Relaxed surfaces of LaAlCaSi (Amm2)

Miller indices refer to the conventional cell with roughly a = 4.1 Å, b = 4.5 Å, c = 11.2 Å. A slab's termination, or an adsorbate's site, needn't be the most stable one. Unless it was free, the lattice is the bulk crystal's, which may come from another functional.

A (001) slab (3 Al, 3 Ca, 3 La and 3 Si atoms), relaxed in PBEsol with the first 4 atoms held:
12
Lattice="4.0761 0 0 0 4.4999 0 0 0 30.1026" pbc="T T F"
Ca 2.038 2.25 13.459
Al 0 0 14.304
Si 2.038 0 15.849
La 0 2.25 16.643
Ca 2.038 0 7.911
Al 0 2.25 8.671
Si 2.038 2.25 10.199
La 0 0 11.016
Ca 2.038 0 19.107
Al 0 2.25 19.96
Si 2.038 2.25 21.518
La 0 0 22.234
